Relaxed surfaces of Cs2AgGaBr4Cl2 (I4/mmm)

Miller indices refer to the conventional cell with roughly a = 7.6 Å, c = 10.2 Å. A slab's termination, or an adsorbate's site, needn't be the most stable one. Unless it was free, the lattice is the bulk crystal's, which may come from another functional.

A (114) slab (5 Ag, 20 Br, 10 Cl, 10 Cs and 5 Ga atoms), relaxed in r2SCAN+rVV10 with the first 16 atoms held:
50
Lattice="10.7003 0 0 5.3501 11.876 0 0 0 28.069" pbc="T T F"
Cl 5.35 8.271 11.916
Br 10.7 11.788 12.832
Cs 2.675 5.763 12.874
Cs 8.025 5.763 12.874
Br 5.35 11.614 12.916
Cl 5.35 3.255 13.832
Ga 5.35 9.291 14.034
Br 7.928 9.291 14.034
Ag 10.7 9.291 14.034
Br 13.472 9.291 14.034
Cl 10.7 3.45 14.237
Cs 2.675 0.942 15.195
Cs 8.025 0.942 15.195
Br 10.7 6.793 15.237
Br 5.35 6.968 15.153
Cl 5.35 10.31 16.153
Br 5.292 9.151 8.103
Cs 2.865 3.445 8.334
Br 12.632 7.257 8.434
Br 8.657 7.332 8.569
Cl 0.603 1.018 8.723
Ag 5.389 7.026 9.36
Ga 10.662 6.886 9.612
Cl 5.404 1.339 9.7
Cs 13.538 10.464 10.435
Cs 7.814 10.579 10.435
Ag 9.888 1.772 10.452
Br 10.737 4.703 10.477
Br 5.351 4.782 10.508
Cl 10.759 8.239 11.398
Br 2.757 2.292 11.741
Ga 5.208 2.173 11.812
Br 7.932 2.339 11.909
Br 8.118 4.367 16.16
Br 2.593 4.413 16.328
Ga 10.842 4.532 16.257
Cl 10.642 10.343 16.671
Br 10.699 1.923 17.561
Br 5.313 2.003 17.592
Ag 6.163 4.933 17.617
Cs 13.587 8.002 17.634
Cs 7.863 8.117 17.633
Cl 10.647 5.366 18.369
Ga 10.739 11.695 18.457
Ag 5.312 11.555 18.709
Cl 4.748 5.688 19.346
Br 12.743 11.25 19.5
Br 8.768 11.324 19.635
Cs 2.485 3.26 19.735
Br 5.408 9.431 19.966

A (112) slab (3 Ag, 12 Br, 6 Cl, 6 Cs and 3 Ga atoms), relaxed in r2SCAN+rVV10 with the first 12 atoms held:
30
Lattice="7.4275 0 0 0 10.7003 0 0 0 27.6475" pbc="T T F"
Br 5.711 5.35 11.901
Br 5.85 0 12.035
Cl 1.911 0 12.13
Ga 0.28 0 13.824
Br 0.28 2.578 13.824
Cs 3.994 2.675 13.824
Ag 0.28 5.35 13.824
Cs 3.994 8.025 13.824
Br 0.28 8.122 13.824
Cl 6.077 0 15.517
Br 2.137 0 15.612
Br 2.277 5.35 15.746
Br 2.301 0 8.42
Cl 6.863 5.35 8.379
Br 4.028 3.29 9.229
Br 4.028 7.41 9.229
Ga 5.041 5.35 9.627
Ag 4.027 0 10.209
Cs 0.587 2.669 10.215
Cs 0.587 8.032 10.215
Cl 2.085 5.35 12.062
Cl 5.903 5.35 15.585
Ag 3.961 0 17.438
Cs 7.401 2.669 17.432
Cs 7.401 8.032 17.432
Ga 2.946 5.35 18.021
Br 3.96 3.29 18.418
Br 3.96 7.41 18.418
Br 5.687 0 19.228
Cl 1.125 5.35 19.268

A (101) slab (6 Ag, 24 Br, 12 Cl, 12 Cs and 6 Ga atoms), relaxed in r2SCAN+rVV10 with the first 32 atoms held:
60
Lattice="7.4275 0 0 0.2801 13.0225 0 0 0 34.7311" pbc="T T F"
Ag 4.134 6.345 12.764
Ag 0.56 12.857 12.764
Br 2.277 0.93 14.344
Cs 0.42 4.147 14.289
Br 4.134 4.068 14.344
Br 6.13 7.441 14.344
Br 0.56 10.579 14.344
Cs 4.274 10.659 14.289
Cl 5.765 0.984 14.422
Cl 2.191 7.496 14.422
Ga 4.134 1.949 15.813
Ga 0.56 8.461 15.813
Cl 2.503 2.915 17.205
Cl 6.357 9.426 17.205
Br 5.991 2.969 17.283
Br 0.56 6.342 17.283
Cs 4.274 6.263 17.338
Br 2.417 9.48 17.283
Cs 0.7 12.774 17.338
Br 4.414 12.853 17.283
Ag 0.56 4.065 18.863
Ag 4.414 10.576 18.863
Br 0.56 1.787 20.442
Cs 4.274 1.867 20.387
Br 2.557 5.16 20.442
Br 4.414 8.298 20.442
Cs 0.7 8.378 20.387
Br 6.411 11.672 20.442
Cl 6.045 5.215 20.521
Cl 2.471 11.726 20.521
Ga 4.414 6.18 21.912
Ga 0.84 12.691 21.912
Cl 3.609 10.345 7.847
Br 4.95 3.694 7.887
Cs 3.131 6.757 7.923
Br 6.844 7.081 7.963
Cl 1.14 3.884 8.21
Ga 6.74 4.854 8.833
Ga 4.224 10.706 9.891
Br 6.226 11.82 10.205
Cl 6.238 5.203 10.953
Br 4.376 8.59 10.951
Cl 2.633 11.731 11.018
Br 2.355 5.45 11.149
Br 0.214 1.875 11.228
Cs 3.929 2.148 11.201
Cs 0.583 8.495 11.358
Cl 6.428 0.582 23.298
Br 4.346 4.111 23.348
Cl 2.781 7.193 23.275
Cs 4.545 10.524 23.315
Br 6.218 7.213 23.383
Br 2.486 0.675 23.481
Br 0.875 10.534 23.483
Cs 0.599 3.971 23.647
Ag 4.412 1.689 24.882
Ag 0.914 8.331 24.881
Cs 4.599 5.955 26.446
Br 5.915 2.672 26.616
Br 0.928 6.598 26.711

A (213) slab (5 Ag, 20 Br, 10 Cl, 10 Cs and 5 Ga atoms), relaxed in r2SCAN+rVV10 with the first 19 atoms held:
50
Lattice="7.4275 0 0 -3.5737 16.4739 0 0 0 29.5069" pbc="T T F"
Cs 0.42 5.114 12.946
Br 4.134 5.209 12.924
Br -1.297 13.366 13.011
Cl 2.191 13.388 13.104
Ag 4.134 2.508 13.548
Cl 2.503 8.102 13.993
Br -1.436 8.124 14.085
Br 0.56 16.281 14.173
Cs -3.154 16.376 14.151
Ga 0.56 13.769 14.753
Br 0.56 11.257 15.334
Br 6.13 2.941 15.421
Cs 4.274 11.163 15.356
Cl 2.191 2.963 15.514
Ag 0.56 8.557 15.959
Cl -1.07 14.151 16.403
Br 2.417 14.172 16.496
Br 0.56 5.856 16.583
Cs 4.274 5.95 16.561
Br 5.294 1.474 7.769
Cl 1.476 1.403 8.466
Ga -0.42 2.164 9.201
Br -0.204 4.514 9.167
Cs 3.55 4.261 9.373
Br 3.916 14.911 9.901
Cs 0.212 15.666 10.42
Br 2.062 7.328 10.577
Cl 5.596 7.431 10.735
Ag 3.995 12.745 11.082
Cl 6.183 1.782 11.24
Cs 0.305 10.244 11.81
Br 3.987 10.308 11.795
Br 2.217 2.095 11.869
Ga 3.872 7.614 12.151
Ga 0.541 3.382 17.115
Cs 4.218 0.804 17.645
Br 0.526 0.897 17.812
Br 2.283 8.937 17.866
Ag -2.963 14.649 18.16
Cl 6.384 3.768 18.84
Cl 4.551 11.784 18.859
Cs 0.781 11.985 18.882
Br 2.441 3.578 19.129
Ag 4.309 5.138 19.878
Cs 0.864 6.704 20.202
Br -1.777 14.719 20.582
Br 4.85 7.411 20.685
Ga -2.669 12.534 20.946
Cl 2.775 12.688 21.778
Br -1.133 11.254 22.07

A (103) slab (8 Ag, 32 Br, 16 Cl, 16 Cs and 8 Ga atoms), relaxed in r2SCAN+rVV10 with the first 22 atoms held:
80
Lattice="13.0255 0 0 -4.3951 14.4802 0 0 0 28.8902" pbc="T T F"
Ga 4.076 1.237 12.881
Ga 1.878 8.477 12.881
Br 1.958 2.499 13.635
Br 0.819 6.25 13.635
Br -0.24 9.74 13.635
Br -1.378 13.491 13.635
Cs 8.391 2.547 13.663
Cs 6.193 9.787 13.663
Cl 7.381 6.194 13.868
Cl 5.184 13.434 13.868
Ag -0.319 3.857 14.445
Ag -2.517 11.097 14.445
Cl 5.005 1.519 15.022
Cl 2.808 8.759 15.022
Cs 3.996 5.166 15.227
Cs 1.798 12.406 15.227
Br 11.568 1.463 15.255
Br 10.429 5.214 15.255
Br 9.37 8.703 15.255
Br 8.232 12.454 15.255
Ga 8.311 6.476 16.009
Ga 6.113 13.716 16.009
Br 0.107 3.595 7.892
Cl 2.142 12.921 8.196
Br 9.744 9.728 8.344
Ag 0.481 1.19 8.354
Cl 4.474 5.585 8.435
Br 10.071 1.757 8.548
Br 10.639 5.979 8.497
Br -3.469 13.309 8.727
Cs 6.15 1.777 8.97
Cs 3.876 8.913 8.956
Ga 10.967 3.804 9.228
Br 6.35 11.608 9.716
Ag 6.333 5.324 9.909
Ga 8.176 10.17 9.963
Cs -0.659 11.859 10.347
Ag 2.825 12.401 10.396
Br 7.219 8.084 10.55
Br 8.473 4.231 10.67
Cs 2.118 4.601 10.652
Cl 3.098 0.956 10.787
Cl 0.903 8.324 10.772
Cl 11.826 3.577 11.297
Cl 9.254 10.81 11.83
Cs 8.309 14.385 12.02
Cs 10.506 7.086 12.063
Br 3.945 7.26 12.143
Br 1.814 14.444 12.117
Br 5.13 3.431 12.15
Br 3.098 10.754 12.274
Br 7.091 4.199 16.616
Br 6.245 7.693 16.747
Br 5.059 11.522 16.74
Br 8.375 0.509 16.773
Cs -0.317 7.867 16.828
Cs 1.88 0.568 16.87
Cl 0.935 4.143 17.06
Cl -1.637 11.376 17.593
Cl 9.286 6.629 18.118
Cl 7.091 13.997 18.103
Cs 8.071 10.352 18.238
Br 1.716 10.722 18.22
Br 2.97 6.869 18.341
Ag 7.364 2.552 18.494
Cs 10.848 3.095 18.543
Ga 2.013 4.783 18.927
Ag 3.857 9.63 18.981
Br 3.839 3.346 19.174
Ga -0.778 11.149 19.662
Cs 6.313 6.04 19.934
Cs 4.039 13.177 19.92
Br 0.632 1.644 20.163
Br 0.118 13.197 20.342
Br -0.45 8.975 20.393
Br 0.445 5.226 20.546
Cl 5.715 9.368 20.455
Ag -3.317 13.764 20.536
Cl 8.047 2.033 20.694
Br -2.943 11.358 20.998

A (111) slab (5 Ag, 20 Br, 10 Cl, 10 Cs and 5 Ga atoms), relaxed in r2SCAN+rVV10 with the first 14 atoms held:
50
Lattice="10.7003 0 0 5.3501 11.6103 0 0 0 28.2506" pbc="T T F"
Cl 10.7 4.193 12.834
Cs 8.025 10.198 12.938
Cs 13.375 10.198 12.938
Cl 5.35 4.593 13.042
Br 10.7 0.919 14.039
Ga 5.35 6.68 14.125
Br 7.928 6.68 14.125
Ag 10.7 6.68 14.125
Br 13.472 6.68 14.125
Br 5.35 0.83 14.211
Cl 5.35 8.766 15.209
Cs 2.675 3.161 15.312
Cs 8.025 3.161 15.312
Cl 10.7 9.166 15.416
Cl 10.426 7.4 7.726
Cs 2.672 0.861 8.418
Br 13.673 8.303 8.56
Ga 11.367 8.704 9.147
Br 7.709 9.068 9.202
Cl 11.133 10.85 9.24
Br 10.761 3.392 9.328
Br 5.288 3.066 9.462
Ag 5.196 9.273 9.467
Cs 7.931 5.544 10.465
Cl 10.637 0.026 10.61
Cs 2.826 5.34 10.731
Br 10.916 7.904 11.353
Ga 10.634 2.217 11.467
Br 8.196 2.135 11.734
Br 2.441 2.011 11.783
Ag 5.34 2.034 11.848
Br 5.318 7.817 11.881
Br 5.383 5.542 16.37
Ag 5.36 11.325 16.402
Br 13.205 11.224 16.517
Br 8.259 11.348 16.468
Ga 10.767 11.142 16.784
Br 10.485 5.455 16.897
Cs 7.874 8.019 17.52
Cl 5.413 1.723 17.641
Cs 13.469 7.815 17.785
Ag 5.505 4.086 18.784
Br 5.412 10.293 18.788
Br 10.64 9.967 18.923
Cl 10.268 2.509 19.01
Br 2.992 4.291 19.048
Ga 10.034 4.655 19.104
Br 7.727 5.056 19.691
Cs 2.678 0.888 19.832
Cl 10.974 5.959 20.525

A (211) slab (4 Ag, 16 Br, 8 Cl, 8 Cs and 4 Ga atoms), relaxed in r2SCAN+rVV10 with the first 14 atoms held:
40
Lattice="7.4275 0 0 3.2936 12.3521 0 0 0 29.1981" pbc="T T F"
Cs 3.714 3.476 12.942
Br 9.005 9.713 12.913
Cl 5.517 9.798 12.872
Br 7.428 3.518 13.029
Ag 3.574 7.98 13.746
Cs 0.14 0.131 14.549
Br 3.854 0.089 14.462
Br 5.57 6.247 14.578
Cl 9.058 6.161 14.62
Ga 7.428 4.635 15.353
Br 1.857 3.023 16.128
Cl 5.797 3.108 16.087
Cs 7.287 9.138 16.157
Br 3.574 9.18 16.244
Cl 3.488 6.604 7.472
Ga 3.498 5.339 9.204
Br 5.355 3.917 9.326
Cl 1.616 4.232 9.459
Br 7.184 10.213 9.864
Cs 3.472 10.311 9.899
Ag 7.374 2.253 10.685
Br 3.618 6.794 11.102
Br 2.078 0.68 11.215
Cl 5.575 0.519 11.405
Cs 7.312 6.868 11.533
Ga 7.157 11.328 12.136
Ag 3.843 1.503 17.266
Br 7.392 5.751 17.582
Br 9.193 12.018 17.685
Cl 5.27 11.74 17.8
Cs 3.618 5.815 18.085
Ga 3.512 10.508 18.669
Cl 9.446 8.909 19.274
Cs 7.635 2.589 19.395
Br 5.524 8.623 19.486
Br 3.932 2.492 19.694
Ag 7.383 7.072 20.222
Cs 7.324 11.423 20.769
Br 3.624 11.568 20.875
Br 1.523 5.425 21.185

A (310) slab (5 Ag, 20 Br, 10 Cl, 10 Cs and 5 Ga atoms), relaxed in r2SCAN+rVV10 with the first 20 atoms held:
50
Lattice="10.3041 0 0 -5.1521 11.9633 0 0 0 29.6694" pbc="T T F"
Cs 2.576 1.196 13.019
Cs 7.728 1.196 13.019
Br 5.152 7.264 12.975
Br 0 7.091 13.062
Br 5.152 10.724 14.128
Ga 0 4.785 14.215
Cl 2.351 4.785 14.215
Ag 5.152 4.785 14.215
Cl 7.953 4.785 14.215
Br 0 10.81 14.301
Br 0 2.479 15.368
Cs -2.576 8.374 15.411
Cs 2.576 8.374 15.411
Br 5.152 2.306 15.454
Br 0 5.938 16.521
Ag 0 0 16.608
Cl 2.801 0 16.608
Ga 5.152 0 16.608
Cl 7.503 0 16.608
Br 5.152 6.025 16.694
Br 0 4.462 8.089
Cl 3.299 2.866 8.674
Cl 7.006 2.866 8.674
Ag 0 2.311 9.326
Br 0 8.524 9.524
Ga 5.152 2.358 9.649
Br 5.152 0.161 10.428
Cs -2.329 5.974 10.361
Cs 2.329 5.974 10.361
Br 0 0.12 10.671
Cl -3.085 9.43 11.285
Cl 3.085 9.43 11.285
Br 5.152 3.738 11.641
Ag 0 9.589 11.837
Ga 5.152 9.733 11.915
Br 0 3.65 11.976
Br 0 9.677 17.713
Cs 2.393 3.542 17.852
Cs 7.912 3.542 17.852
Br 5.152 9.437 18.029
Ga 5.152 7.183 18.766
Br 5.152 1.217 18.882
Br 0 0.995 19.074
Cl 3.293 6.812 19.793
Cl 7.011 6.812 19.793
Cs -2.455 10.802 20.07
Cs 2.455 10.802 20.07
Br 0 4.65 20.298
Ag 0 7.01 20.973
Br 0 9.254 22.008

A (110) slab (3 Ag, 12 Br, 6 Cl, 6 Cs and 3 Ga atoms), relaxed in r2SCAN+rVV10 with the first 10 atoms held:
30
Lattice="7.4275 0 0 -0.2801 7.4222 0 0 0 29.8521" pbc="T T F"
Br 3.574 3.711 13.54
Cs 3.714 0 13.637
Cs -0.14 3.711 13.637
Br 0 0 13.734
Ga 0 0 16.312
Cl 1.631 1.693 16.312
Br 5.57 1.788 16.312
Ag 3.574 3.711 16.312
Br 1.577 5.634 16.312
Cl 5.517 5.729 16.312
Br 0 0.001 8.074
Br 3.573 3.711 8.382
Cs 3.714 0 8.55
Cs -0.14 3.711 8.55
Ag 0 0 10.769
Br 5.418 1.934 11.021
Cl 1.933 2.008 10.977
Ga 3.573 3.712 10.954
Cl 5.214 5.415 10.976
Br 1.728 5.488 11.02
Br 7.421 0.058 18.824
Cs 3.486 7.173 18.903
Br 3.585 3.366 19.229
Cs -0.078 3.847 19.211
Ga 3.951 3.162 21.611
Ag 0.346 0.629 21.691
Br 1.627 6.088 21.679
Br 5.219 1.178 21.984
Cl 5.187 4.842 22.109
Cl 2.01 2.716 22.48
